Relaxed structures: Mo(110) on KBr(001) (rock salt structure)

The metal film is strained to fit the substrate, and the learned potential PET-MAD placed it. DFT then relaxed the substrate's upper half and the film's two nearest planes, with the rest of the film rigid.

The substrate's slab alone (18 Br and 18 K atoms), relaxed in r2SCAN+rVV10:
36
Lattice="4.6221 9.2442 0 -9.2442 9.2442 0 0 0 27.3787" pbc="T T F"
K 0.002 4.617 5.517
Br -2.311 6.929 5.5
Br 2.312 6.929 5.5
K -4.62 9.239 5.517
K 0.002 9.239 5.517
Br -6.933 11.551 5.5
Br -2.311 11.551 5.5
Br 2.311 11.551 5.5
K -4.62 13.861 5.517
K 0.002 13.861 5.517
Br -2.311 16.173 5.5
K -4.62 18.483 5.517
Br 0 0 8.8
K -2.311 2.311 8.8
Br -4.622 4.622 8.8
Br 0 4.622 8.8
K -6.933 6.933 8.8
K -2.311 6.933 8.8
K 2.311 6.933 8.8
Br -4.622 9.244 8.8
Br 0 9.244 8.8
K -6.933 11.555 8.8
K -2.311 11.555 8.8
Br -4.622 13.866 8.8
K 0.001 0.001 12.086
K -4.621 4.623 12.086
K 0.001 4.623 12.086
Br -2.316 6.932 12.097
Br 2.306 6.932 12.097
K -4.621 9.245 12.086
K 0.001 9.245 12.086
Br -6.938 11.554 12.097
Br -2.316 11.554 12.097
Br 2.306 11.554 12.097
K -4.621 13.867 12.086
Br -2.316 16.176 12.097

The strained film alone (72 Mo atoms), relaxed in r2SCAN+rVV10:
72
Lattice="4.6221 9.2442 0 -9.2442 9.2442 0 0 0 27.3787" pbc="T T F"
Mo -1.053 3.286 14.459
Mo -3.62 4.313 14.459
Mo 0.745 5.34 14.459
Mo -1.823 6.367 14.459
Mo -4.391 7.394 14.459
Mo 2.542 7.394 14.459
Mo -6.959 8.422 14.459
Mo -0.026 8.421 14.459
Mo -2.593 9.449 14.459
Mo 4.34 9.449 14.459
Mo -5.161 10.476 14.459
Mo 1.772 10.476 14.459
Mo -7.729 11.503 14.459
Mo -0.796 11.503 14.459
Mo -3.364 12.53 14.459
Mo -5.931 13.557 14.459
Mo -1.566 14.584 14.459
Mo -4.134 15.611 14.459
Mo -0.67 1.742 16.57
Mo 1.128 3.796 16.57
Mo -1.44 4.823 16.57
Mo -4.008 5.851 16.57
Mo 2.925 5.851 16.57
Mo -6.575 6.878 16.57
Mo 0.358 6.878 16.57
Mo -2.21 7.905 16.57
Mo -4.778 8.932 16.57
Mo 2.155 8.932 16.57
Mo -7.346 9.959 16.57
Mo -0.413 9.959 16.57
Mo -2.981 10.986 16.57
Mo -5.548 12.013 16.57
Mo 1.385 12.013 16.57
Mo -1.183 13.04 16.57
Mo -3.751 14.068 16.57
Mo -4.521 17.149 16.57
Mo -1.055 3.283 18.805
Mo -3.623 4.31 18.805
Mo 0.742 5.337 18.805
Mo -1.825 6.364 18.805
Mo -4.393 7.392 18.805
Mo 2.54 7.392 18.805
Mo -6.961 8.419 18.805
Mo -0.028 8.419 18.805
Mo -2.596 9.446 18.805
Mo 4.337 9.446 18.805
Mo -5.164 10.473 18.805
Mo 1.769 10.473 18.805
Mo -7.731 11.5 18.805
Mo -0.798 11.5 18.805
Mo -3.366 12.527 18.805
Mo -5.934 13.554 18.805
Mo -1.569 14.582 18.805
Mo -4.136 15.609 18.805
Mo -0.67 1.742 21.028
Mo 1.127 3.797 21.028
Mo -1.44 4.824 21.028
Mo -4.008 5.851 21.028
Mo 2.925 5.851 21.028
Mo -6.576 6.878 21.028
Mo 0.357 6.878 21.028
Mo -2.211 7.905 21.028
Mo -4.778 8.932 21.028
Mo 2.155 8.932 21.028
Mo -7.346 9.959 21.028
Mo -0.413 9.959 21.028
Mo -2.981 10.987 21.028
Mo -5.549 12.014 21.028
Mo 1.384 12.014 21.028
Mo -1.184 13.041 21.028
Mo -3.751 14.068 21.028
Mo -4.522 17.149 21.028
